Relaxed structures: F-43m ZnS(110) on Pm-3m K3AuO(110)

6 cells of ZnS(110) on 3 of K3AuO(110), with [1-11] along [1-11]; the film is strained by −3.4% and −3.4% in the plane and +2.9% along its normal. The learned potential PET-MAD placed the film on the substrate, for up to three pairs of terminations. DFT then relaxed up to 6 Å on each side of the interface, with the rest of the substrate held and the rest of the film rigid, and the same atoms of each slab alone.

The interface (18 Au, 54 K, 18 O, 60 S and 60 Zn atoms), relaxed in r2SCAN+rVV10:
210
Lattice="5.1855 7.3334 0 -10.371 7.3334 0 0 0 56" pbc="T T F"
K -2.598 2.063 7.267
K -7.783 9.396 7.267
K -2.598 9.396 7.267
K -5.183 6.961 8.631
K 0.002 6.961 8.631
K -5.183 14.295 8.631
O -7.781 7.414 8.66
O -2.595 7.414 8.66
O 2.59 7.414 8.66
Au -0.004 3.418 8.905
Au -5.19 10.751 8.905
Au -0.004 10.751 8.905
K -2.596 5.343 10.322
K 2.589 5.343 10.322
K -2.596 12.677 10.322
K -7.779 8.979 10.71
K -2.593 8.979 10.71
K 2.592 8.979 10.71
Au 0 0 12.336
K -5.185 3.667 12.336
O -2.593 3.667 12.336
K 0 3.667 12.336
O 2.593 3.667 12.336
Au -5.186 7.333 12.336
Au 0 7.333 12.336
K -5.186 11 12.336
O -2.593 11 12.336
K -2.593 1.833 14.17
K -7.778 5.5 14.17
K -2.593 5.5 14.17
K 2.593 5.5 14.17
K -7.778 9.167 14.17
K -2.593 9.167 14.17
K 0 0 16.003
Au -5.186 3.667 16.003
Au 0 3.667 16.003
O -7.778 7.333 16.003
K -5.186 7.333 16.003
O -2.593 7.333 16.003
K 0 7.333 16.003
O 2.593 7.333 16.003
Au -5.186 11 16.003
K -2.593 1.833 17.837
K -7.778 5.5 17.837
K -2.593 5.5 17.837
K 2.593 5.5 17.837
K -7.778 9.167 17.837
K -2.593 9.167 17.837
Au 0 0 19.67
K -5.186 3.667 19.67
O -2.593 3.667 19.67
K 0 3.667 19.67
O 2.593 3.667 19.67
Au -5.186 7.333 19.67
Au 0 7.333 19.67
K -5.186 11 19.67
O -2.593 11 19.67
K -2.593 1.833 21.503
K -7.778 5.5 21.503
K -2.593 5.5 21.503
K 2.593 5.5 21.503
K -7.778 9.167 21.503
K -2.593 9.167 21.503
Au -0.011 3.595 23.244
Au -0.01 10.918 23.204
K -5.189 7.428 23.297
Au -5.169 10.971 23.283
O -7.788 7.327 23.353
O -2.594 7.333 23.369
K -0.003 7.333 23.35
O 2.586 7.34 23.364
K -5.194 14.649 23.383
K -2.641 5.204 24.886
K 2.545 5.285 25
K -2.483 12.611 24.975
K 2.562 8.996 25.425
K -7.872 9.051 25.369
K -2.53 9.072 25.366
Au -5.263 7.356 26.596
Au 0.047 7.022 26.777
Au -5.248 14.403 26.858
O 2.539 3.721 27.016
O -2.664 3.783 27.029
O -2.485 11.117 27.087
K -5.151 10.718 27.278
K -0.098 3.266 27.419
K 0.041 10.44 27.541
K -2.784 6.016 28.033
K -7.665 5.926 28.289
K 2.595 5.617 28.484
S -0.195 2.063 30.771
S -5.358 5.613 30.772
S 1.521 8.137 30.765
S -7.097 10.582 30.774
S -3.676 11.78 30.838
S -1.933 6.89 30.881
Zn -8.468 8.914 31.334
Zn -1.557 11.257 31.3
Zn -3.254 5.156 31.398
Zn 0.188 6.471 31.408
Zn 3.639 7.731 31.361
Zn -5.02 10.102 31.414
Zn -0.537 3.038 32.839
Zn 2.928 4.264 32.828
Zn -5.75 6.674 32.803
Zn 1.167 9.128 32.83
S 4.158 6.208 32.947
S -7.927 7.408 32.931
Zn -2.296 7.933 32.897
Zn -4.027 12.836 32.855
S -2.735 3.692 33.004
S 0.732 4.949 32.97
S -4.489 8.592 32.98
S -1.018 9.835 32.966
S -5.353 5.588 34.848
S -0.147 1.916 34.86
Zn -3.171 4.898 34.927
Zn 0.307 6.117 34.921
S -1.884 6.791 34.88
Zn 3.754 7.351 34.92
S 1.565 8.027 34.861
Zn -8.331 8.563 34.907
Zn -4.893 9.791 34.923
S -7.074 10.481 34.857
Zn -1.432 11.013 34.916
S -3.62 11.698 34.859
Zn -0.561 3.053 36.844
S -2.743 3.726 36.844
Zn 2.896 4.275 36.844
S 0.714 4.948 36.844
S 4.17 6.17 36.844
Zn -5.746 6.72 36.844
S -7.929 7.392 36.844
Zn -2.289 7.942 36.844
S -4.472 8.615 36.844
Zn 1.168 9.164 36.844
S -1.015 9.837 36.844
Zn -4.018 12.831 36.844
S -0.151 1.892 38.798
Zn -3.153 4.886 38.798
S -5.336 5.559 38.798
Zn 0.304 6.109 38.798
S -1.879 6.781 38.798
Zn 3.761 7.331 38.798
S 1.578 8.004 38.798
Zn -8.339 8.553 38.798
Zn -4.882 9.775 38.798
S -7.065 10.448 38.798
Zn -1.425 10.998 38.798
S -3.608 11.67 38.798
Zn -0.561 3.053 40.752
S -2.743 3.726 40.753
Zn 2.896 4.275 40.752
S 0.714 4.948 40.753
S 4.17 6.17 40.753
Zn -5.746 6.72 40.752
S -7.929 7.392 40.753
Zn -2.289 7.942 40.752
S -4.472 8.615 40.753
Zn 1.168 9.164 40.752
S -1.015 9.837 40.753
Zn -4.018 12.831 40.752
S -0.151 1.892 42.707
Zn -3.153 4.886 42.706
S -5.336 5.559 42.707
Zn 0.304 6.109 42.706
S -1.879 6.781 42.707
Zn 3.761 7.331 42.706
S 1.578 8.004 42.707
Zn -8.339 8.553 42.706
Zn -4.882 9.775 42.706
S -7.065 10.448 42.707
Zn -1.425 10.998 42.706
S -3.608 11.67 42.707
Zn -0.567 3.069 44.625
Zn 2.89 4.291 44.625
Zn -5.752 6.735 44.625
Zn -2.295 7.958 44.625
Zn 1.162 9.18 44.625
Zn -4.024 12.847 44.625
S -2.752 3.748 44.685
S 0.705 4.971 44.685
S 4.162 6.193 44.685
S -7.937 7.415 44.685
S -4.48 8.637 44.685
S -1.023 9.86 44.685
S -0.15 1.886 46.568
S -5.335 5.553 46.568
S -1.878 6.775 46.568
S 1.579 7.997 46.568
S -7.064 10.441 46.568
S -3.607 11.664 46.568
Zn -3.148 4.869 46.707
Zn 0.309 6.091 46.707
Zn 3.766 7.313 46.707
Zn -8.334 8.535 46.707
Zn -4.877 9.758 46.707
Zn -1.42 10.98 46.707
Zn -0.693 3.41 48.129
Zn 2.764 4.632 48.129
Zn -5.879 7.077 48.129
Zn -2.422 8.299 48.129
Zn 1.035 9.521 48.129
Zn -4.15 13.188 48.129
S -2.787 3.833 48.728
S 0.67 5.055 48.728
S 4.127 6.277 48.728
S -7.972 7.499 48.728
S -4.515 8.722 48.728
S -1.058 9.944 48.728

The strained slab of F-43m ZnS(110) alone (60 S and 60 Zn atoms), relaxed in r2SCAN+rVV10:
120
Lattice="5.1855 7.3334 0 -10.371 7.3334 0 0 0 32" pbc="T T F"
S -0.187 1.993 7.032
S -5.372 5.66 7.032
S -1.915 6.882 7.032
S 1.542 8.104 7.032
S -7.101 10.549 7.032
S -3.644 11.771 7.032
Zn -3.275 5.226 7.633
Zn 0.182 6.448 7.633
Zn 3.639 7.67 7.633
Zn -8.46 8.893 7.633
Zn -5.003 10.115 7.633
Zn -1.546 11.337 7.633
Zn -0.549 3.022 9.062
Zn 2.908 4.244 9.062
Zn -5.735 6.688 9.062
Zn -2.278 7.911 9.062
Zn 1.179 9.133 9.062
Zn -4.006 12.8 9.062
S -2.736 3.708 9.205
S 0.72 4.931 9.205
S 4.178 6.153 9.205
S -7.922 7.375 9.204
S -4.465 8.597 9.205
S -1.008 9.82 9.205
S -0.152 1.905 11.09
Zn -3.152 4.89 11.148
S -5.338 5.572 11.09
Zn 0.305 6.112 11.148
S -1.881 6.794 11.09
Zn 3.762 7.334 11.148
S 1.577 8.016 11.09
Zn -8.337 8.556 11.148
Zn -4.88 9.779 11.148
S -7.066 10.46 11.09
Zn -1.423 11.001 11.148
S -3.609 11.683 11.09
Zn -0.551 3.04 13.07
S -2.734 3.712 13.071
Zn 2.906 4.262 13.07
S 0.723 4.934 13.071
S 4.18 6.157 13.071
Zn -5.736 6.706 13.07
S -7.919 7.379 13.071
Zn -2.279 7.928 13.07
S -4.462 8.601 13.071
Zn 1.178 9.151 13.07
S -1.005 9.823 13.071
Zn -4.008 12.817 13.07
S -0.141 1.879 15.025
Zn -3.144 4.873 15.025
S -5.326 5.546 15.025
Zn 0.313 6.095 15.025
S -1.869 6.768 15.025
Zn 3.77 7.317 15.025
S 1.587 7.99 15.025
Zn -8.329 8.54 15.025
Zn -4.872 9.762 15.025
S -7.055 10.434 15.025
Zn -1.415 10.984 15.025
S -3.598 11.657 15.025
Zn -0.551 3.04 16.979
S -2.734 3.712 16.979
Zn 2.906 4.262 16.979
S 0.723 4.934 16.979
S 4.18 6.157 16.979
Zn -5.736 6.706 16.979
S -7.919 7.379 16.979
Zn -2.279 7.928 16.979
S -4.462 8.601 16.979
Zn 1.178 9.151 16.979
S -1.005 9.823 16.979
Zn -4.008 12.817 16.979
S -0.141 1.879 18.933
Zn -3.144 4.873 18.933
S -5.326 5.546 18.933
Zn 0.313 6.095 18.933
S -1.869 6.768 18.933
Zn 3.77 7.317 18.933
S 1.587 7.99 18.933
Zn -8.329 8.54 18.933
Zn -4.872 9.762 18.933
S -7.055 10.434 18.933
Zn -1.415 10.984 18.933
S -3.598 11.657 18.933
Zn -0.557 3.055 20.852
S -2.742 3.735 20.911
Zn 2.9 4.278 20.852
S 0.715 4.957 20.911
S 4.172 6.18 20.911
Zn -5.742 6.722 20.852
S -7.928 7.402 20.911
Zn -2.285 7.944 20.852
S -4.471 8.624 20.911
Zn 1.172 9.166 20.852
S -1.014 9.846 20.911
Zn -4.014 12.833 20.852
S -0.14 1.873 22.794
S -5.326 5.539 22.794
S -1.869 6.761 22.794
S 1.588 7.984 22.794
S -7.054 10.428 22.794
S -3.597 11.65 22.794
Zn -3.139 4.855 22.933
Zn 0.318 6.077 22.933
Zn 3.775 7.3 22.933
Zn -8.324 8.522 22.933
Zn -4.867 9.744 22.933
Zn -1.41 10.966 22.933
Zn -0.684 3.397 24.355
Zn 2.773 4.619 24.355
Zn -5.869 7.063 24.355
Zn -2.412 8.286 24.355
Zn 1.045 9.508 24.355
Zn -4.141 13.175 24.355
S -2.777 3.819 24.955
S 0.68 5.041 24.955
S 4.137 6.264 24.955
S -7.963 7.486 24.955
S -4.505 8.708 24.955
S -1.048 9.93 24.955
